Relaxed structures: Pnma IrSi(010) on Immm Na2PtO2(011)

3 cells of IrSi(010) on 6 of Na2PtO2(011), with [100] along [11-1]; the film is strained by −1.8% and −3.8% in the plane and +6.2% along its normal. The learned potential PET-MAD placed the film on the substrate, for up to three pairs of terminations. DFT then relaxed up to 6 Å on each side of the interface, with the rest of the substrate held and the rest of the film rigid, and the same atoms of each slab alone.

The interface (48 Ir, 60 Na, 60 O, 30 Pt and 48 Si atoms), relaxed in r2SCAN+rVV10:
246
Lattice="1.568 5.1972 0 -17.2476 5.1972 0 0 0 48" pbc="T T F"
Na -15.68 5.211 7.265
Na -12.544 5.211 7.265
Na -9.408 5.211 7.265
Na -6.272 5.211 7.265
Na -3.136 5.211 7.265
Na 0 5.211 7.265
O -3.138 1.511 7.886
O -0.002 1.511 7.886
O -14.113 6.708 7.886
O -10.977 6.708 7.886
O -7.841 6.708 7.886
O -4.705 6.708 7.886
Pt -7.843 2.682 8.49
Pt -4.707 2.682 8.49
Pt -1.571 2.682 8.49
Pt -15.682 7.879 8.49
Pt -12.546 7.879 8.49
Pt -9.411 7.879 8.49
O -12.547 3.868 9.076
O -9.412 3.868 9.076
O -6.276 3.868 9.076
O -3.14 3.868 9.076
O -0.004 3.868 9.076
O -14.115 9.065 9.076
Na -0.007 0.236 9.838
Na -14.119 5.433 9.838
Na -10.983 5.433 9.838
Na -7.847 5.433 9.838
Na -4.711 5.433 9.838
Na -1.575 5.433 9.838
Na -9.409 3.204 11.262
Na -6.273 3.204 11.262
Na -3.137 3.204 11.262
Na -0.001 3.204 11.262
Na -14.113 8.401 11.262
Na -10.977 8.401 11.262
O -14.112 4.754 12.005
O -10.976 4.754 12.005
O -7.84 4.754 12.005
O -4.704 4.754 12.005
O -1.568 4.754 12.005
O -15.68 9.951 12.005
Pt -1.568 0.749 12.583
Pt -15.68 5.946 12.583
Pt -12.544 5.946 12.583
Pt -9.408 5.946 12.583
Pt -6.272 5.946 12.583
Pt -3.136 5.946 12.583
O -6.272 1.94 13.161
O -3.136 1.94 13.161
O 0 1.94 13.161
O -14.112 7.137 13.161
O -10.976 7.137 13.161
O -7.84 7.137 13.161
Na -10.976 3.474 13.906
Na -7.84 3.474 13.906
Na -4.704 3.474 13.906
Na -1.568 3.474 13.906
Na -15.68 8.671 13.906
Na -12.544 8.671 13.906
Na -3.136 1.238 15.343
Na 0 1.238 15.343
Na -14.112 6.436 15.343
Na -10.976 6.436 15.343
Na -7.84 6.436 15.343
Na -4.704 6.436 15.343
O -7.84 2.772 16.088
O -4.704 2.772 16.088
O -1.568 2.772 16.088
O -15.68 7.969 16.088
O -12.544 7.969 16.088
O -9.408 7.969 16.088
Pt -12.544 3.964 16.666
Pt -9.408 3.964 16.666
Pt -6.272 3.964 16.666
Pt -3.136 3.964 16.666
Pt 0 3.964 16.666
Pt -14.112 9.161 16.666
O -14.112 5.155 17.245
O -10.976 5.155 17.245
O -7.84 5.156 17.245
O -4.704 5.155 17.245
O -1.568 5.156 17.245
O -15.68 10.353 17.245
Na -4.704 1.492 17.989
Na -1.568 1.492 17.989
Na -15.68 6.689 17.989
Na -12.544 6.689 17.989
Na -9.408 6.689 17.989
Na -6.272 6.689 17.989
Na -14.112 4.454 19.427
Na -10.976 4.454 19.427
Na -7.84 4.454 19.427
Na -4.704 4.454 19.427
Na -1.568 4.454 19.427
Na -15.68 9.651 19.427
O -1.568 0.79 20.171
O -15.68 5.987 20.171
O -12.544 5.987 20.171
O -9.408 5.987 20.171
O -6.272 5.987 20.171
O -3.136 5.987 20.171
Pt -6.272 1.982 20.75
Pt -3.136 1.982 20.75
Pt 0 1.982 20.75
Pt -14.112 7.179 20.75
Pt -10.976 7.179 20.75
Pt -7.84 7.179 20.75
O -7.839 3.164 21.329
O -4.705 3.172 21.309
O -1.566 3.166 21.325
O -15.68 8.368 21.317
O -12.544 8.367 21.316
O -9.408 8.367 21.315
Na -12.539 4.715 22.084
Na -9.405 4.707 22.096
Na -6.272 4.712 22.098
Na -3.133 4.717 22.075
Na -0.001 4.717 22.105
Na -14.11 9.918 22.089
Na -7.827 2.434 23.512
Na -4.702 2.466 23.459
Na -1.55 2.455 23.505
Na -9.393 7.643 23.472
Na -15.678 7.676 23.481
Na -12.549 7.655 23.479
O -3.126 3.99 24.238
O -12.535 3.977 24.269
O -9.398 3.951 24.287
O -6.259 3.959 24.31
O 0.009 3.97 24.339
O -14.108 9.176 24.276
Pt -7.829 5.143 24.83
Pt -14.101 5.171 24.796
Pt -10.965 5.157 24.803
Pt -4.696 5.171 24.796
Pt -1.56 5.175 24.808
Pt -15.672 10.372 24.82
O -15.659 6.344 25.285
O -12.532 6.34 25.328
O -9.393 6.311 25.327
O -3.134 6.344 25.283
O -1.568 1.144 25.373
O -6.266 6.315 25.393
Na -3.193 2.658 26.091
Na -10.911 7.807 26.085
Na 0.045 2.539 26.227
Na -6.258 2.634 26.209
Na -14.092 7.849 26.18
Na -7.874 7.772 26.185
Ir -9.614 6.067 28.741
Ir -10.931 3.626 28.783
Si -8.653 3.839 28.826
Ir -3.872 4.257 28.823
Ir -16.656 5.307 28.784
Si -14.369 5.555 28.832
Si -5.64 5.726 28.776
Ir -5.187 1.833 28.877
Si -2.901 2.049 28.938
Si 0.136 3.998 28.904
Si -11.386 7.502 28.919
Ir -15.335 7.752 28.882
Ir -7.575 2.433 30.338
Ir -7.314 5.199 30.327
Ir -1.795 0.653 30.427
Ir -1.553 3.421 30.406
Ir -13.29 4.193 30.378
Ir -13.048 6.94 30.407
Si -8.471 7.353 30.423
Si 0.34 1.802 30.484
Si -5.428 3.615 30.473
Si -11.123 5.365 30.46
Si -2.7 5.559 30.488
Si -14.182 9.13 30.492
Ir -5.241 1.692 32.19
Si -2.811 1.977 32.205
Ir -10.963 3.425 32.194
Si -8.528 3.706 32.166
Si -0.014 3.959 32.209
Ir -3.916 4.124 32.224
Si -14.295 5.438 32.201
Si -5.79 5.716 32.165
Ir -9.635 5.858 32.238
Si -11.501 7.443 32.196
Ir -15.396 7.59 32.209
Ir -16.727 5.154 32.272
Ir -1.814 0.676 33.912
Si 0.296 1.878 33.939
Ir -7.554 2.409 33.911
Ir -1.571 3.437 33.916
Si -5.46 3.606 33.941
Ir -13.292 4.134 33.919
Ir -7.31 5.172 33.904
Si -11.197 5.329 33.937
Si -2.665 5.6 33.921
Ir -13.057 6.895 33.908
Si -8.398 7.337 33.923
Si -14.134 9.045 33.951
Ir -5.205 1.68 35.657
Si -2.808 1.977 35.657
Ir -10.954 3.412 35.657
Si -8.557 3.71 35.657
Si -0.019 3.975 35.656
Ir -3.913 4.139 35.655
Ir -16.704 5.145 35.657
Si -14.306 5.442 35.657
Si -5.768 5.707 35.656
Ir -9.662 5.872 35.655
Si -11.517 7.44 35.656
Ir -15.412 7.604 35.655
Ir -1.814 0.667 37.338
Ir -7.563 2.4 37.338
Ir -1.557 3.422 37.346
Ir -13.312 4.132 37.338
Ir -7.306 5.155 37.346
Ir -13.055 6.887 37.346
Si 0.314 1.839 37.395
Si -5.435 3.572 37.395
Si -11.184 5.304 37.395
Si -2.678 5.573 37.399
Si -8.428 7.305 37.399
Si -14.177 9.037 37.399
Si -2.762 1.937 39.145
Si -8.512 3.669 39.145
Si -0.061 3.959 39.143
Si -14.261 5.402 39.145
Si -5.81 5.692 39.143
Si -11.56 7.424 39.143
Ir -5.221 1.647 39.22
Ir -10.971 3.379 39.22
Ir -3.923 4.09 39.223
Ir -16.72 5.111 39.22
Ir -9.672 5.822 39.223
Ir -15.421 7.554 39.223
Si 0.158 1.821 40.745
Si -5.591 3.554 40.745
Si -11.341 5.286 40.745
Si -2.559 5.478 40.745
Si -8.308 7.21 40.745
Si -14.058 8.943 40.745
Ir -1.601 3.288 40.774
Ir -7.35 5.021 40.774
Ir -0.282 5.726 40.773
Ir -13.1 6.753 40.774
Ir -6.031 7.458 40.773
Ir -11.78 9.19 40.773

The strained slab of Pnma IrSi(010) alone (48 Ir and 48 Si atoms), relaxed in r2SCAN+rVV10:
96
Lattice="1.568 5.1972 0 -17.2476 5.1972 0 0 0 25.6" pbc="T T F"
Ir -5.17 1.867 6.823
Ir -10.92 3.6 6.823
Si 0.129 4.006 6.85
Ir -3.84 4.301 6.823
Ir -16.669 5.332 6.823
Si -5.62 5.739 6.85
Ir -9.589 6.034 6.823
Si -11.369 7.471 6.85
Ir -15.338 7.766 6.823
Si -2.892 2.082 6.85
Si -8.641 3.814 6.851
Si -14.39 5.546 6.85
Ir -1.802 0.69 8.368
Ir -7.551 2.423 8.368
Ir -1.548 3.449 8.368
Ir -13.3 4.155 8.368
Ir -7.297 5.181 8.368
Ir -13.046 6.913 8.368
Si 0.359 1.868 8.467
Si -5.39 3.601 8.467
Si -11.139 5.333 8.467
Si -2.697 5.623 8.465
Si -8.446 7.356 8.465
Si -14.195 9.088 8.465
Ir -5.22 1.69 10.223
Si -2.786 1.975 10.186
Ir -10.969 3.422 10.223
Si -8.535 3.707 10.187
Si -0.014 3.975 10.185
Ir -3.894 4.124 10.226
Ir -16.718 5.154 10.223
Si -14.284 5.44 10.187
Si -5.763 5.708 10.185
Ir -9.643 5.857 10.226
Si -11.512 7.44 10.185
Ir -15.393 7.589 10.226
Ir -1.795 0.681 11.916
Si 0.307 1.877 11.941
Ir -7.545 2.413 11.916
Ir -1.552 3.442 11.911
Si -5.443 3.609 11.941
Ir -13.294 4.146 11.916
Ir -7.302 5.174 11.911
Si -11.192 5.342 11.941
Si -2.641 5.601 11.934
Ir -13.051 6.907 11.911
Si -8.39 7.333 11.934
Si -14.14 9.066 11.934
Ir -5.194 1.687 13.66
Si -2.796 1.984 13.66
Ir -10.943 3.419 13.66
Si -8.546 3.717 13.66
Si -0.008 3.982 13.659
Ir -3.902 4.146 13.658
Ir -16.692 5.152 13.66
Si -14.295 5.449 13.66
Si -5.757 5.714 13.659
Ir -9.651 5.879 13.658
Si -11.506 7.446 13.659
Ir -15.4 7.611 13.658
Ir -1.802 0.674 15.341
Ir -7.552 2.406 15.341
Ir -1.546 3.429 15.349
Ir -13.301 4.139 15.341
Ir -7.295 5.162 15.349
Ir -13.044 6.894 15.349
Si 0.325 1.846 15.398
Si -5.424 3.579 15.398
Si -11.173 5.311 15.398
Si -2.667 5.579 15.402
Si -8.416 7.312 15.402
Si -14.166 9.044 15.402
Si -2.751 1.944 17.148
Si -8.5 3.676 17.148
Si -0.05 3.966 17.146
Si -14.25 5.409 17.148
Si -5.799 5.699 17.146
Si -11.548 7.431 17.146
Ir -5.21 1.654 17.223
Ir -10.959 3.386 17.223
Ir -3.912 4.097 17.226
Ir -16.709 5.118 17.223
Ir -9.661 5.829 17.226
Ir -15.41 7.561 17.226
Si 0.169 1.828 18.747
Si -5.58 3.561 18.747
Si -11.329 5.293 18.747
Si -2.548 5.485 18.748
Si -8.297 7.217 18.748
Si -14.046 8.949 18.748
Ir -1.59 3.295 18.776
Ir -7.339 5.028 18.776
Ir -0.271 5.733 18.776
Ir -13.088 6.76 18.776
Ir -6.02 7.465 18.776
Ir -11.769 9.197 18.776
